Relaxed structures: P4/nmm LiOH(001) on R-3m BaSiF6(10-10)

4 cells of LiOH(001) on 1 of BaSiF6(10-10), with [010] along [0001]; the film is strained by +1.7% and −1.0% in the plane and −0.3% along its normal. The learned potential PET-MAD placed the film on the substrate, for up to three pairs of terminations. DFT then relaxed up to 6 Å on each side of the interface, with the rest of the substrate held and the rest of the film rigid, and the same atoms of each slab alone.

The interface (9 Ba, 54 F, 40 H, 40 Li, 40 O and 9 Si atoms), relaxed in r2SCAN+rVV10:
192
Lattice="6.9385 0 0 0 7.1311 0 0 0 53.76" pbc="T T F"
F 4.619 7.128 7.048
F 6.694 1.175 7.705
F 6.703 5.965 7.707
Si 5.69 0.002 8.341
Ba 2.178 0.002 8.522
F 4.68 1.203 9.069
F 4.688 5.926 9.071
F 0.153 3.567 9.171
F 2.195 2.389 9.707
F 2.198 4.743 9.706
F 6.655 0.005 9.786
Si 1.205 3.567 10.451
Ba 4.721 3.567 10.486
F 2.455 0 11.208
F 0.265 2.373 11.209
F 0.264 4.763 11.208
F 2.275 3.567 11.769
F 4.457 1.182 11.885
F 4.459 5.947 11.886
Ba 6.924 0.003 12.548
Si 3.466 0 12.58
F 2.47 1.187 13.263
F 4.782 3.566 13.265
F 2.47 5.944 13.263
F 4.469 0 13.949
F 6.782 2.378 13.95
F 6.782 4.753 13.95
Ba 2.313 3.566 14.636
Si 5.782 3.566 14.636
F 0.157 0 15.323
F 4.782 2.378 15.322
F 4.782 4.753 15.322
F 2.156 1.187 16.009
F 6.782 3.566 16.007
F 2.156 5.944 16.009
Si 1.156 0 16.695
Ba 4.626 0 16.695
F 0.157 1.187 17.38
F 2.47 3.566 17.382
F 0.157 5.944 17.38
F 2.156 0 18.066
F 4.469 2.378 18.067
F 4.469 4.753 18.067
Ba 0 3.566 18.753
Si 3.469 3.566 18.753
F 4.783 0 19.441
F 2.47 2.378 19.439
F 2.47 4.753 19.439
F 6.782 1.187 20.126
F 4.469 3.566 20.124
F 6.782 5.944 20.126
Ba 2.307 0 20.815
Si 5.782 7.13 20.813
F 4.781 1.187 21.481
F 4.78 5.944 21.482
F 0.086 3.567 21.641
F 6.774 0.001 22.185
F 2.093 2.375 22.196
F 2.094 4.757 22.198
Ba 4.584 3.563 22.842
Si 1.157 3.565 22.964
F 2.606 0.003 23.497
F 0.181 2.383 23.708
F 0.181 4.745 23.712
F 4.598 1.198 24.188
F 2.225 3.564 24.241
F 4.591 5.922 24.185
Si 3.599 7.127 24.867
Ba 0.137 0 25.023
F 2.606 5.952 25.548
F 2.613 1.175 25.554
F 4.645 7.118 26.189
H 1.153 1.981 26.91
H 1.113 5.07 26.878
H 3.721 1.834 27.103
H 3.724 5.232 27.079
O 0.543 1.702 27.603
O 0.54 5.353 27.598
O 3.873 5.214 28.027
O 3.868 1.844 28.051
Li 5.7 1.771 28.544
Li 0.49 3.53 28.518
Li 5.701 5.287 28.529
Li 0.557 7.092 28.514
Li 3.945 7.092 28.611
Li 2.191 1.752 28.897
Li 3.923 3.533 28.878
Li 2.189 5.305 28.862
O 5.785 7.092 29.328
O 5.792 3.533 29.448
O 2.073 3.535 29.614
O 2.158 7.087 29.564
H 5.801 7.087 30.289
H 5.952 3.535 30.395
H 2.135 7.074 30.524
H 1.89 3.547 30.557
H 0.448 1.704 30.995
H 3.946 1.746 30.995
H 0.446 5.338 30.995
H 3.943 5.293 30.995
O 0.463 1.737 31.956
O 3.932 1.737 31.956
O 0.463 5.303 31.956
O 3.932 5.303 31.956
Li 2.197 1.736 32.808
Li 5.667 1.736 32.808
Li 0.463 3.521 32.78
Li 3.932 3.521 32.78
Li 2.197 5.302 32.808
Li 5.667 5.302 32.808
Li 0.463 7.086 32.78
Li 3.932 7.086 32.78
O 2.197 3.52 33.632
O 5.667 3.52 33.632
O 2.197 7.085 33.632
O 5.667 7.085 33.632
H 2.198 3.519 34.595
H 5.667 3.519 34.595
H 2.198 7.085 34.595
H 5.667 7.085 34.595
H 0.463 1.737 35.066
H 3.932 1.737 35.066
H 0.463 5.303 35.066
H 3.932 5.303 35.066
O 0.463 1.737 36.029
O 3.932 1.737 36.029
O 0.463 5.303 36.029
O 3.932 5.303 36.029
Li 2.197 1.736 36.881
Li 5.667 1.736 36.881
Li 0.463 3.521 36.853
Li 3.932 3.521 36.853
Li 2.197 5.302 36.881
Li 5.667 5.302 36.881
Li 0.463 7.086 36.853
Li 3.932 7.086 36.853
O 2.197 3.52 37.705
O 5.667 3.52 37.705
O 2.197 7.085 37.705
O 5.667 7.085 37.705
H 2.198 3.519 38.669
H 5.667 3.519 38.669
H 2.198 7.085 38.669
H 5.667 7.085 38.669
H 0.463 1.737 39.139
H 3.932 1.737 39.139
H 0.463 5.303 39.139
H 3.932 5.303 39.139
O 0.463 1.737 40.103
O 3.932 1.737 40.103
O 0.463 5.303 40.103
O 3.932 5.303 40.103
Li 0.463 3.521 40.927
Li 3.932 3.521 40.927
Li 0.463 7.086 40.927
Li 3.932 7.086 40.927
Li 2.197 1.736 40.955
Li 5.667 1.736 40.955
Li 2.197 5.302 40.955
Li 5.667 5.302 40.955
O 2.197 3.52 41.779
O 5.667 3.52 41.779
O 2.197 7.085 41.779
O 5.667 7.085 41.779
H 2.192 3.513 42.738
H 5.662 3.513 42.738
H 2.192 7.079 42.738
H 5.662 7.079 42.738
H 0.438 1.74 43.202
H 3.907 1.74 43.202
H 0.438 5.306 43.202
H 3.907 5.306 43.202
O 0.449 1.749 44.162
O 3.918 1.749 44.162
O 0.449 5.315 44.162
O 3.918 5.315 44.162
Li 2.181 1.748 45.024
Li 5.65 1.748 45.024
Li 0.448 3.533 44.977
Li 3.917 3.533 44.977
Li 2.181 5.314 45.024
Li 5.65 5.314 45.024
Li 0.448 7.099 44.977
Li 3.917 7.099 44.977
O 2.183 3.531 45.836
O 5.652 3.531 45.836
O 2.183 7.097 45.836
O 5.652 7.097 45.836
H 2.181 3.526 46.793
H 5.65 3.526 46.793
H 2.181 7.091 46.793
H 5.65 7.091 46.793

The strained slab of P4/nmm LiOH(001) alone (40 H, 40 Li and 40 O atoms), relaxed in r2SCAN+rVV10:
120
Lattice="6.9385 0 0 0 7.1311 0 0 0 33.6" pbc="T T F"
H 0.471 1.743 6.872
H 3.942 1.735 6.872
H 0.47 5.3 6.872
H 3.939 5.306 6.872
O 0.474 1.742 7.829
O 3.944 1.742 7.829
O 0.474 5.306 7.829
O 3.944 5.308 7.829
Li 0.473 3.525 8.643
Li 3.942 3.525 8.638
Li 0.473 7.091 8.637
Li 3.943 7.091 8.642
Li 2.208 1.744 8.688
Li 5.677 1.744 8.69
Li 2.208 5.309 8.689
Li 5.678 5.309 8.689
O 2.21 3.526 9.502
O 5.678 3.526 9.502
O 2.209 7.092 9.501
O 5.679 7.092 9.502
H 2.199 3.515 10.461
H 5.659 3.515 10.462
H 2.19 7.081 10.461
H 5.668 7.081 10.461
H 0.468 1.732 10.932
H 3.936 1.727 10.932
H 0.467 5.293 10.932
H 3.937 5.297 10.932
O 0.477 1.738 11.891
O 3.946 1.738 11.891
O 0.477 5.304 11.891
O 3.946 5.304 11.891
Li 2.211 1.737 12.743
Li 5.681 1.737 12.743
Li 0.477 3.521 12.715
Li 3.946 3.521 12.715
Li 2.211 5.303 12.743
Li 5.681 5.303 12.743
Li 0.477 7.087 12.715
Li 3.946 7.087 12.715
O 2.211 3.52 13.567
O 5.681 3.52 13.567
O 2.211 7.086 13.567
O 5.681 7.086 13.567
H 2.212 3.52 14.53
H 5.681 3.52 14.53
H 2.212 7.086 14.53
H 5.681 7.086 14.53
H 0.477 1.738 15.001
H 3.946 1.738 15.001
H 0.477 5.303 15.001
H 3.946 5.303 15.001
O 0.477 1.738 15.965
O 3.946 1.738 15.965
O 0.477 5.304 15.965
O 3.946 5.304 15.965
Li 2.211 1.737 16.816
Li 5.681 1.737 16.816
Li 0.477 3.521 16.789
Li 3.946 3.521 16.789
Li 2.211 5.303 16.816
Li 5.681 5.303 16.816
Li 0.477 7.087 16.789
Li 3.946 7.087 16.789
O 2.211 3.52 17.64
O 5.681 3.52 17.64
O 2.211 7.086 17.64
O 5.681 7.086 17.64
H 2.212 3.52 18.604
H 5.681 3.52 18.604
H 2.212 7.086 18.604
H 5.681 7.086 18.604
H 0.477 1.738 19.074
H 3.946 1.738 19.074
H 0.477 5.303 19.074
H 3.946 5.303 19.074
O 0.477 1.738 20.038
O 3.946 1.738 20.038
O 0.477 5.304 20.038
O 3.946 5.304 20.038
Li 2.211 1.737 20.89
Li 5.681 1.737 20.89
Li 0.477 3.521 20.862
Li 3.946 3.521 20.862
Li 2.211 5.303 20.89
Li 5.681 5.303 20.89
Li 0.477 7.087 20.862
Li 3.946 7.087 20.862
O 2.211 3.52 21.714
O 5.681 3.52 21.714
O 2.211 7.086 21.714
O 5.681 7.086 21.714
H 2.206 3.514 22.673
H 5.675 3.514 22.673
H 2.206 7.08 22.673
H 5.675 7.08 22.673
H 0.452 1.741 23.137
H 3.921 1.741 23.137
H 0.452 5.307 23.137
H 3.921 5.307 23.137
O 0.463 1.75 24.097
O 3.932 1.75 24.097
O 0.463 5.316 24.097
O 3.932 5.316 24.097
Li 0.462 3.534 24.912
Li 3.931 3.534 24.912
Li 0.462 7.099 24.912
Li 3.931 7.099 24.912
Li 2.195 1.749 24.959
Li 5.664 1.749 24.959
Li 2.195 5.314 24.959
Li 5.664 5.314 24.959
O 2.196 3.532 25.771
O 5.666 3.532 25.771
O 2.196 7.098 25.771
O 5.666 7.098 25.771
H 2.195 3.526 26.728
H 5.664 3.526 26.728
H 2.195 7.092 26.728
H 5.664 7.092 26.728
